Relaxed surfaces of Ag2HgSnSeS3 (Cm)

Miller indices refer to the conventional cell with roughly a = 8.4 Å, b = 8.3 Å, c = 7.3 Å, beta = 124.5°. A slab's termination, or an adsorbate's site, needn't be the most stable one. Unless it was free, the lattice is the bulk crystal's, which may come from another functional.

A (001) slab (6 Ag, 3 Hg, 9 S, 3 Se and 3 Sn atoms), relaxed in r2SCAN+rVV10 with the first 12 atoms held:
24
Lattice="5.7784 0 0 -0.1087 5.7774 0 0 0 30.886" pbc="T T F"
S 2.799 2.924 11.482
Se -0.023 5.693 11.704
Ag 1.463 1.677 13.191
Ag 4.02 4.283 13.191
S 2.882 0.138 14.619
S 5.586 2.893 14.619
Sn 4.3 1.451 16.087
Hg 1.402 4.295 16.092
S 5.71 0.067 17.473
Se 2.888 2.836 17.695
Ag 1.153 1.426 19.182
Ag 4.265 4.598 19.182
Ag 0.946 1.012 7.512
Ag 4.676 4.812 7.512
S -0.021 2.933 8.52
S 2.737 5.743 8.52
Sn 1.394 4.303 10.065
Hg 4.355 1.396 10.181
S 2.742 0.069 20.536
S 5.652 3.034 20.536
Sn 1.305 4.39 21.987
Hg 4.198 1.551 22.297
S 2.64 3.08 23.459
Se -0.097 5.766 23.574
